Relaxed structures from a DFT study of the Ga vacancy at the threading edge (a-type) dislocation in GaN (P63mc)

They can include metastable forms and reference structures, such as a clean host or a free molecule. Learned potentials proposed many of the starting structures, and made any amorphous part.

The defect in the dipole's cell (Ga339N340, net moment 1 μB), relaxed in r2SCAN:
679
Lattice="27.1054 0 -0.0001 1.511 27.6512 -0.0001 0 0 10.3674" pbc="T T T"
Ga 16.185 1.618 0
Ga 19.517 1.558 -0.001
Ga 12.82 1.769 0.001
Ga 9.427 1.944 0
Ga 4.121 4.73 -0.001
Ga 7.868 4.753 0.002
Ga 19.521 7.013 0
Ga 16.332 7.08 0
Ga 17.974 9.809 0.005
Ga 21.075 9.767 0.003
Ga 24.17 9.843 0.001
Ga 14.914 9.957 0.005
Ga 11.899 10.143 0.003
Ga 19.521 12.539 0.006
Ga 22.584 12.552 0.001
Ga 16.505 12.709 0.009
Ga 13.51 12.913 0.005
Ga 10.534 13.136 0.002
Ga 7.519 13.295 0
Ga 18.071 15.439 0.026
Ga 15.098 15.684 0.01
Ga 12.095 15.877 0.007
Ga 9.055 16.024 0.004
Ga 5.971 16.063 0.001
Ga 22.416 18.081 0.001
Ga 16.765 18.438 0.027
Ga 13.73 18.618 0.012
Ga 4.37 18.799 0
Ga 7.511 18.82 0.002
Ga 10.641 18.754 0.006
Ga 23.129 21.126 0.031
Ga 15.628 21.288 0.022
Ga 12.367 21.448 0.006
Ga 9.127 21.541 0.002
Ga 5.885 21.555 -0.001
Ga 21.01 23.717 0.002
Ga 17.547 23.888 0.015
Ga 14.162 24.071 0.004
Ga 10.818 24.222 0.001
Ga 7.506 24.278 -0.001
Ga 19.34 26.501 0.001
Ga 15.946 26.659 0.005
Ga 26.124 26.653 -0.001
Ga 12.559 26.834 0.002
Ga 9.177 26.985 -0.001
Ga 19.676 18.129 0.053
Ga 18.942 21.1 0.09
N 17.978 9.819 1.95
N 21.08 9.773 1.946
N 24.176 9.849 1.943
N 27.212 10.055 1.942
N 11.881 10.16 1.949
N 3.036 10.38 1.923
N 8.945 10.429 1.926
N 5.989 10.657 1.901
N 19.529 12.553 1.941
N 22.582 12.562 1.935
N 25.581 12.779 1.937
N 13.52 12.936 1.95
N 1.435 13.074 1.935
N 10.54 13.149 1.942
N 4.438 13.301 1.929
N 7.53 13.324 1.931
N 21.05 15.237 1.915
N 24.011 15.479 1.925
N 26.964 15.792 1.936
N 12.106 15.894 1.949
N 2.88 15.998 1.937
N 9.066 16.041 1.943
N 5.971 16.077 1.94
N 22.443 18.127 1.907
N 25.323 18.498 1.924
N 1.257 18.698 1.937
N 4.371 18.803 1.944
N 7.515 18.823 1.947
N 26.44 21.309 1.949
N 19.52 1.536 1.964
N 16.189 1.595 1.966
N 22.855 1.573 1.963
N 12.817 1.748 1.966
N 26.241 1.712 1.963
N 2.554 1.899 1.966
N 9.421 1.923 1.969
N 5.992 2.081 1.974
N 17.879 4.283 1.961
N 21.165 4.264 1.959
N 24.473 4.331 1.959
N 14.583 4.378 1.963
N 0.728 4.487 1.962
N 11.241 4.541 1.966
N 4.166 4.703 1.971
N 7.817 4.728 1.974
N 19.524 7.009 1.955
N 22.736 7.026 1.954
N 16.321 7.081 1.957
N 25.958 7.139 1.953
N 13.121 7.225 1.958
N 2.093 7.359 1.951
N 9.893 7.422 1.955
N 5.212 7.799 1.951
N 6.782 7.812 1.953
N 14.912 9.974 1.952
N 16.521 12.738 1.951
N 18.097 15.492 1.957
N 15.111 15.711 1.953
N 19.759 18.257 1.96
N 16.775 18.468 1.956
N 13.735 18.628 1.954
N 10.647 18.761 1.95
N 23.062 21.048 1.974
N 18.9 21.115 1.985
N 15.615 21.28 1.97
N 12.365 21.439 1.96
N 2.625 21.47 1.951
N 5.884 21.544 1.954
N 9.127 21.532 1.956
N 21.027 23.677 1.977
N 24.497 23.844 1.964
N 17.536 23.884 1.975
N 14.158 24.052 1.966
N 27.92 24.055 1.958
N 4.181 24.209 1.959
N 10.818 24.202 1.963
N 7.505 24.259 1.961
N 19.349 26.475 1.971
N 22.709 26.467 1.968
N 15.945 26.639 1.968
N 26.117 26.612 1.964
N 2.427 26.797 1.962
N 12.559 26.809 1.966
N 5.824 26.956 1.966
N 9.18 26.96 1.967
Ga 21.594 19.752 2.509
Ga 17.846 0.682 2.592
Ga 21.19 0.675 2.59
Ga 14.471 0.827 2.594
Ga 24.574 0.807 2.59
Ga 0.88 0.987 2.591
Ga 11.087 0.999 2.594
Ga 4.304 1.161 2.59
Ga 7.681 1.166 2.591
Ga 16.213 3.443 2.593
Ga 19.518 3.384 2.592
Ga 22.83 3.42 2.591
Ga 12.879 3.59 2.593
Ga 26.183 3.554 2.591
Ga 2.481 3.742 2.595
Ga 9.499 3.768 2.597
Ga 5.995 3.962 2.597
Ga 17.905 6.126 2.594
Ga 21.134 6.106 2.592
Ga 14.683 6.223 2.594
Ga 24.376 6.171 2.591
Ga 0.531 6.325 2.589
Ga 11.45 6.384 2.592
Ga 3.82 6.529 2.591
Ga 8.176 6.556 2.594
Ga 19.518 8.847 2.596
Ga 16.4 8.923 2.598
Ga 22.652 8.863 2.595
Ga 25.763 8.974 2.594
Ga 13.328 9.072 2.598
Ga 1.703 9.186 2.595
Ga 10.295 9.257 2.598
Ga 4.613 9.557 2.589
Ga 7.381 9.577 2.589
Ga 21.059 11.599 2.595
Ga 17.978 11.651 2.599
Ga 24.14 11.677 2.593
Ga 14.959 11.824 2.598
Ga 27.154 11.898 2.589
Ga 11.956 12.014 2.595
Ga 3.009 12.203 2.59
Ga 8.98 12.252 2.593
Ga 5.991 12.414 2.591
Ga 19.51 14.365 2.6
Ga 22.588 14.37 2.59
Ga 16.536 14.586 2.6
Ga 25.578 14.611 2.584
Ga 13.55 14.788 2.597
Ga 1.433 14.906 2.587
Ga 10.545 14.984 2.594
Ga 4.446 15.107 2.592
Ga 7.513 15.13 2.594
Ga 21.031 17.01 2.567
Ga 23.986 17.295 2.578
Ga 18.196 17.36 2.592
Ga 15.205 17.563 2.601
Ga 26.908 17.629 2.584
Ga 12.154 17.734 2.595
Ga 2.844 17.822 2.589
Ga 5.951 17.899 2.591
Ga 9.068 17.866 2.593
Ga 17.236 20.287 2.572
Ga 24.88 20.287 2.561
Ga 13.946 20.46 2.588
Ga 28.143 20.516 2.577
Ga 4.28 20.63 2.585
Ga 10.724 20.592 2.59
Ga 7.507 20.653 2.589
Ga 19.204 22.884 2.588
Ga 22.805 22.905 2.586
Ga 15.801 23.11 2.589
Ga 26.268 23.138 2.582
Ga 2.538 23.302 2.585
Ga 12.454 23.274 2.59
Ga 5.857 23.379 2.588
Ga 9.151 23.367 2.59
Ga 21.022 25.562 2.59
Ga 17.606 25.713 2.593
Ga 24.442 25.7 2.585
Ga 14.216 25.888 2.593
Ga 27.865 25.893 2.587
Ga 10.843 26.045 2.591
Ga 4.157 26.051 2.588
Ga 7.505 26.103 2.59
N 17.91 6.13 4.547
N 21.128 6.113 4.546
N 14.708 6.223 4.547
N 24.351 6.178 4.544
N 0.45 6.318 4.54
N 11.534 6.37 4.543
N 3.565 6.488 4.521
N 8.439 6.513 4.523
N 19.516 8.842 4.541
N 16.403 8.911 4.542
N 22.646 8.859 4.538
N 25.746 8.964 4.535
N 13.344 9.052 4.54
N 1.666 9.166 4.53
N 10.337 9.232 4.535
N 4.542 9.542 4.501
N 7.457 9.562 4.503
N 17.97 11.634 4.538
N 21.058 11.59 4.534
N 24.146 11.667 4.53
N 14.946 11.796 4.54
N 27.161 11.881 4.53
N 11.95 11.991 4.54
N 3.006 12.197 4.522
N 8.985 12.244 4.526
N 5.992 12.378 4.512
N 19.504 14.347 4.531
N 22.592 14.36 4.52
N 16.509 14.542 4.538
N 25.59 14.595 4.522
N 13.534 14.762 4.542
N 1.441 14.894 4.527
N 10.534 14.97 4.536
N 4.452 15.09 4.527
N 7.505 15.113 4.529
N 21.041 17.005 4.49
N 18.114 17.264 4.523
N 23.99 17.282 4.503
N 15.182 17.535 4.548
N 26.905 17.615 4.528
N 12.142 17.72 4.543
N 2.844 17.812 4.533
N 5.947 17.893 4.536
N 9.059 17.857 4.539
N 21.698 19.896 4.48
N 17.172 20.267 4.547
N 24.89 20.302 4.521
N 28.144 20.523 4.537
N 4.277 20.637 4.542
N 10.718 20.596 4.548
N 7.502 20.659 4.545
N 26.27 23.166 4.55
N 2.538 23.326 4.549
N 5.856 23.398 4.55
N 17.843 0.706 4.559
N 21.193 0.701 4.558
N 24.577 0.842 4.553
N 14.47 0.854 4.558
N 0.881 1.02 4.555
N 11.085 1.027 4.559
N 4.309 1.197 4.561
N 7.675 1.2 4.562
N 19.517 3.4 4.553
N 22.828 3.441 4.552
N 16.214 3.46 4.554
N 12.887 3.606 4.555
N 26.176 3.576 4.552
N 2.469 3.759 4.559
N 9.512 3.78 4.562
N 5.994 4.022 4.573
N 13.934 20.461 4.551
N 19.222 22.959 4.568
N 22.831 22.953 4.56
N 15.799 23.137 4.561
N 12.45 23.295 4.556
N 9.147 23.385 4.552
N 21.027 25.589 4.568
N 17.607 25.746 4.562
N 24.452 25.744 4.553
N 14.212 25.919 4.558
N 27.869 25.929 4.552
N 4.162 26.083 4.554
N 7.503 26.128 4.555
N 10.836 26.074 4.558
Ga 4.887 7.715 5.084
Ga 7.114 7.736 5.088
Ga 22.415 18.114 5.132
Ga 18.875 21.125 5.142
Ga 23.172 21.119 5.121
Ga 16.185 1.618 5.184
Ga 19.517 1.558 5.182
Ga 22.856 1.601 5.181
Ga 26.241 1.744 5.181
Ga 12.819 1.77 5.184
Ga 2.551 1.926 5.181
Ga 9.427 1.944 5.183
Ga 5.994 2.115 5.18
Ga 17.879 4.296 5.182
Ga 21.161 4.28 5.181
Ga 24.465 4.349 5.179
Ga 14.589 4.391 5.181
Ga 0.71 4.502 5.176
Ga 11.262 4.549 5.178
Ga 4.121 4.73 5.183
Ga 7.867 4.753 5.185
Ga 19.521 7.013 5.183
Ga 22.721 7.031 5.181
Ga 16.332 7.081 5.183
Ga 25.913 7.141 5.178
Ga 13.167 7.22 5.18
Ga 1.948 7.349 5.178
Ga 10.044 7.408 5.181
Ga 17.974 9.81 5.188
Ga 21.075 9.768 5.186
Ga 24.169 9.844 5.185
Ga 14.914 9.957 5.187
Ga 27.198 10.043 5.182
Ga 11.899 10.143 5.186
Ga 3.015 10.378 5.177
Ga 8.972 10.425 5.18
Ga 5.992 10.58 5.167
Ga 19.521 12.541 5.191
Ga 22.583 12.554 5.186
Ga 16.504 12.709 5.188
Ga 25.591 12.762 5.18
Ga 13.51 12.913 5.188
Ga 1.445 13.061 5.179
Ga 10.534 13.136 5.186
Ga 4.454 13.272 5.181
Ga 7.519 13.295 5.183
Ga 21.043 15.248 5.188
Ga 18.065 15.442 5.188
Ga 24.017 15.458 5.175
Ga 15.097 15.685 5.192
Ga 26.975 15.771 5.177
Ga 12.095 15.877 5.189
Ga 2.892 15.98 5.182
Ga 9.055 16.024 5.187
Ga 5.971 16.063 5.184
Ga 19.663 18.087 5.219
Ga 16.768 18.442 5.195
Ga 25.313 18.484 5.176
Ga 13.729 18.618 5.19
Ga 1.256 18.688 5.18
Ga 4.371 18.799 5.182
Ga 7.511 18.82 5.185
Ga 10.64 18.754 5.188
N 20.391 19.898 5.157
Ga 15.614 21.288 5.175
Ga 26.461 21.329 5.16
Ga 12.363 21.448 5.183
Ga 2.631 21.485 5.175
Ga 9.126 21.541 5.183
Ga 5.885 21.555 5.181
Ga 21.012 23.709 5.194
Ga 17.54 23.9 5.19
Ga 24.514 23.905 5.182
Ga 14.159 24.075 5.186
Ga 27.928 24.092 5.179
Ga 4.187 24.235 5.18
Ga 10.817 24.223 5.184
Ga 7.506 24.279 5.182
Ga 19.341 26.501 5.184
Ga 22.709 26.498 5.181
Ga 15.944 26.663 5.187
Ga 26.124 26.655 5.18
Ga 2.432 26.832 5.181
Ga 12.558 26.835 5.185
Ga 5.831 26.985 5.181
Ga 9.177 26.986 5.182
N 19.519 1.535 7.147
N 16.19 1.593 7.15
N 22.855 1.573 7.147
N 12.817 1.748 7.15
N 26.244 1.717 7.146
N 2.555 1.902 7.149
N 17.879 4.282 7.144
N 21.164 4.264 7.143
N 24.473 4.331 7.143
N 14.583 4.377 7.146
N 0.729 4.489 7.146
N 11.241 4.54 7.149
N 19.524 7.009 7.139
N 22.735 7.027 7.137
N 16.321 7.079 7.14
N 25.958 7.14 7.137
N 13.12 7.222 7.142
N 2.093 7.359 7.135
N 9.892 7.421 7.139
N 5.212 7.799 7.135
N 6.782 7.812 7.136
N 17.978 9.816 7.133
N 21.08 9.773 7.13
N 24.174 9.851 7.127
N 14.908 9.965 7.135
N 27.213 10.054 7.125
N 11.88 10.157 7.132
N 3.035 10.38 7.107
N 8.944 10.428 7.11
N 5.989 10.656 7.085
N 19.529 12.553 7.125
N 22.578 12.568 7.119
N 16.508 12.713 7.131
N 25.582 12.775 7.119
N 13.515 12.93 7.134
N 1.435 13.073 7.119
N 10.537 13.147 7.125
N 4.438 13.3 7.113
N 7.528 13.323 7.115
N 21.043 15.268 7.107
N 18.052 15.43 7.125
N 24.016 15.469 7.106
N 15.096 15.699 7.137
N 26.966 15.788 7.119
N 12.097 15.892 7.132
N 2.882 15.996 7.121
N 9.062 16.04 7.126
N 5.97 16.076 7.124
N 19.571 18.045 7.133
N 22.456 18.114 7.053
N 16.719 18.453 7.141
N 25.339 18.505 7.116
N 13.702 18.632 7.134
N 1.267 18.699 7.121
N 4.374 18.804 7.127
N 7.511 18.824 7.131
N 10.633 18.763 7.133
N 18.616 21.159 7.107
N 23.381 21.158 7.071
N 15.52 21.302 7.135
N 26.535 21.336 7.119
N 12.333 21.448 7.139
N 2.653 21.478 7.131
N 5.89 21.547 7.136
N 9.119 21.535 7.138
N 24.53 23.884 7.148
N 14.146 24.062 7.148
N 27.936 24.071 7.14
N 4.187 24.214 7.142
N 10.813 24.207 7.146
N 7.504 24.262 7.144
N 26.126 26.625 7.146
N 2.432 26.803 7.145
N 12.557 26.813 7.15
N 5.825 26.959 7.149
N 9.421 1.924 7.152
N 5.992 2.082 7.157
N 4.166 4.704 7.155
N 7.817 4.728 7.158
N 21.027 23.643 7.168
N 17.523 23.886 7.157
N 19.349 26.468 7.155
N 22.709 26.463 7.152
N 15.943 26.638 7.152
N 9.179 26.963 7.151
Ga 19.869 19.865 7.606
Ga 22.203 19.869 7.737
Ga 17.846 0.679 7.776
Ga 21.188 0.674 7.774
Ga 14.471 0.827 7.778
Ga 24.577 0.815 7.774
Ga 0.882 0.991 7.775
Ga 11.085 1.002 7.778
Ga 4.305 1.163 7.774
Ga 7.68 1.168 7.775
Ga 16.213 3.442 7.776
Ga 19.517 3.383 7.776
Ga 22.829 3.421 7.774
Ga 12.879 3.59 7.777
Ga 26.184 3.557 7.774
Ga 2.482 3.744 7.779
Ga 9.498 3.769 7.781
Ga 5.995 3.963 7.781
Ga 17.906 6.125 7.777
Ga 21.134 6.106 7.776
Ga 14.683 6.222 7.777
Ga 24.376 6.172 7.775
Ga 0.531 6.326 7.773
Ga 11.449 6.383 7.776
Ga 3.821 6.529 7.774
Ga 8.176 6.556 7.778
Ga 19.519 8.846 7.78
Ga 16.4 8.92 7.782
Ga 22.652 8.863 7.778
Ga 25.762 8.975 7.778
Ga 13.325 9.067 7.782
Ga 1.703 9.185 7.779
Ga 10.294 9.255 7.782
Ga 4.613 9.556 7.772
Ga 7.38 9.576 7.773
Ga 17.978 11.648 7.783
Ga 21.058 11.599 7.779
Ga 24.137 11.68 7.776
Ga 14.949 11.809 7.783
Ga 27.155 11.896 7.773
Ga 11.952 12.01 7.779
Ga 3.009 12.202 7.773
Ga 8.977 12.25 7.777
Ga 5.99 12.413 7.775
Ga 19.506 14.366 7.781
Ga 22.579 14.377 7.773
Ga 16.504 14.544 7.787
Ga 25.582 14.604 7.769
Ga 13.535 14.78 7.781
Ga 1.435 14.904 7.771
Ga 10.538 14.981 7.778
Ga 4.446 15.105 7.775
Ga 7.511 15.128 7.777
Ga 21.029 17.046 7.779
Ga 18.047 17.234 7.819
Ga 24.002 17.279 7.752
Ga 15.149 17.549 7.784
Ga 26.922 17.623 7.768
Ga 12.132 17.731 7.78
Ga 2.851 17.819 7.773
Ga 5.951 17.897 7.775
Ga 9.06 17.865 7.778
Ga 17.009 20.28 7.8
Ga 25.042 20.321 7.764
Ga 13.886 20.463 7.778
Ga 28.191 20.521 7.766
Ga 4.293 20.631 7.77
Ga 10.706 20.593 7.775
Ga 7.505 20.653 7.773
Ga 19.156 22.906 7.791
Ga 22.868 22.933 7.767
Ga 15.775 23.121 7.775
Ga 26.293 23.156 7.763
Ga 2.547 23.307 7.768
Ga 12.444 23.279 7.775
Ga 5.859 23.381 7.772
Ga 9.148 23.37 7.774
Ga 21.023 25.552 7.772
Ga 17.601 25.718 7.78
Ga 24.455 25.722 7.772
Ga 14.211 25.894 7.778
Ga 27.872 25.904 7.772
Ga 10.84 26.048 7.775
Ga 4.16 26.055 7.772
Ga 7.505 26.106 7.773
N 20.258 19.853 9.63
N 17.843 0.705 9.742
N 21.193 0.701 9.741
N 24.577 0.841 9.738
N 14.471 0.851 9.742
N 0.881 1.019 9.74
N 11.086 1.026 9.743
N 4.309 1.197 9.745
N 7.675 1.2 9.746
N 19.517 3.4 9.737
N 22.828 3.441 9.735
N 16.214 3.459 9.737
N 12.887 3.605 9.739
N 26.176 3.576 9.736
N 2.469 3.759 9.743
N 9.512 3.78 9.746
N 17.91 6.13 9.731
N 21.128 6.113 9.729
N 14.708 6.222 9.73
N 24.351 6.177 9.727
N 0.451 6.317 9.723
N 11.534 6.37 9.727
N 3.565 6.488 9.704
N 8.439 6.513 9.707
N 19.516 8.842 9.724
N 16.402 8.911 9.725
N 22.646 8.858 9.722
N 25.747 8.964 9.718
N 13.344 9.052 9.725
N 1.666 9.165 9.714
N 10.337 9.231 9.719
N 4.542 9.542 9.685
N 7.457 9.562 9.687
N 17.969 11.633 9.722
N 21.058 11.588 9.718
N 24.146 11.666 9.713
N 14.947 11.796 9.726
N 27.161 11.88 9.714
N 11.95 11.99 9.724
N 3.006 12.197 9.706
N 8.985 12.244 9.71
N 5.992 12.378 9.696
N 19.5 14.343 9.711
N 22.593 14.356 9.701
N 16.512 14.542 9.728
N 25.591 14.594 9.707
N 13.533 14.762 9.727
N 1.441 14.894 9.711
N 10.534 14.97 9.721
N 4.452 15.09 9.711
N 7.505 15.113 9.714
N 21.037 17.001 9.686
N 18.116 17.258 9.744
N 23.984 17.278 9.68
N 15.179 17.533 9.73
N 26.903 17.615 9.71
N 12.141 17.721 9.729
N 2.843 17.813 9.717
N 5.946 17.893 9.72
N 9.059 17.857 9.724
N 21.819 19.84 9.683
N 24.873 20.31 9.731
N 13.94 20.461 9.742
N 28.14 20.524 9.728
N 4.276 20.637 9.728
N 10.719 20.596 9.734
N 7.502 20.659 9.73
N 22.832 22.942 9.741
N 15.801 23.131 9.743
N 26.272 23.164 9.732
N 2.538 23.325 9.733
N 12.45 23.293 9.74
N 5.856 23.398 9.734
N 9.148 23.385 9.736
N 21.028 25.592 9.746
N 17.609 25.739 9.747
N 24.451 25.742 9.741
N 14.213 25.917 9.743
N 27.869 25.929 9.737
N 4.162 26.083 9.739
N 7.503 26.128 9.739
N 10.836 26.073 9.742
N 5.994 4.022 9.757
N 17.186 20.262 9.753
N 19.228 22.938 9.752
Ga 4.887 7.715 10.268
Ga 7.114 7.736 10.272
Ga 22.856 1.601 10.365
Ga 26.241 1.744 10.365
Ga 2.551 1.926 10.365
Ga 5.994 2.115 10.364
Ga 17.879 4.296 10.366
Ga 21.161 4.28 10.365
Ga 24.465 4.349 10.363
Ga 14.589 4.39 10.365
Ga 0.71 4.501 10.36
Ga 11.262 4.549 10.362
Ga 22.721 7.031 10.365
Ga 25.914 7.14 10.362
Ga 13.167 7.219 10.365
Ga 1.948 7.349 10.362
Ga 10.044 7.408 10.365
Ga 27.198 10.043 10.366
Ga 3.015 10.378 10.361
Ga 8.972 10.425 10.364
Ga 5.992 10.58 10.351
Ga 25.591 12.761 10.364
Ga 1.445 13.061 10.363
Ga 4.454 13.272 10.365
Ga 21.041 15.24 10.365
Ga 24.017 15.456 10.359
Ga 26.975 15.771 10.362
Ga 2.892 15.98 10.366
Ga 25.307 18.479 10.358
Ga 1.253 18.687 10.365
Ga 26.452 21.33 10.363
Ga 2.628 21.485 10.364
Ga 24.512 23.899 10.365
Ga 27.926 24.09 10.364
Ga 4.186 24.235 10.364
Ga 22.709 26.499 10.366
Ga 2.432 26.831 10.366
Ga 5.83 26.985 10.365
